Relaxed structures: Fm-3m LaSe(100) on Fm-3m SrS(100)

1 cell of LaSe(100) on 1 of SrS(100), with [01-1] along [011]; the film is strained by −1.0% and −1.0% in the plane and +0.5% along its normal. The learned potential PET-MAD placed the film on the substrate, for up to three pairs of terminations. DFT then relaxed up to 6 Å on each side of the interface, with the rest of the substrate held and the rest of the film rigid, and the same atoms of each slab alone.

The interface (4 La, 6 S, 4 Se and 6 Sr atoms), relaxed in r2SCAN+rVV10:
20
Lattice="4.2603 0 0 0 4.2603 0 0 0 40.96" pbc="T T F"
S 0.004 0.003 6.803
Sr 2.134 2.133 6.849
Sr 0.005 0.004 9.791
S 2.133 2.134 9.806
S 0 0 12.813
Sr 2.13 2.13 12.813
Sr 0 0 15.825
S 2.13 2.13 15.825
Sr 2.13 2.129 18.836
S 0 4.259 18.828
Sr 0 4.258 21.804
S 2.13 2.128 21.873
La 2.131 2.126 24.888
Se 0.001 4.256 24.852
Se 2.131 2.123 27.908
La 0.001 4.254 27.948
Se 0.001 4.253 30.924
La 2.131 2.123 30.97
La 0 4.258 33.832
Se 2.131 2.128 34.138

The strained slab of Fm-3m LaSe(100) alone (4 La and 4 Se atoms), relaxed in r2SCAN+rVV10:
8
Lattice="4.2603 0 0 0 4.2603 0 0 0 23.04" pbc="T T F"
Se 0.001 4.25 6.805
La 2.131 2.12 7.15
La 0.002 4.247 9.986
Se 2.132 2.116 10.051
Se 0.002 4.245 13.009
La 2.133 2.114 13.055
La 0.001 4.25 15.918
Se 2.132 2.12 16.224
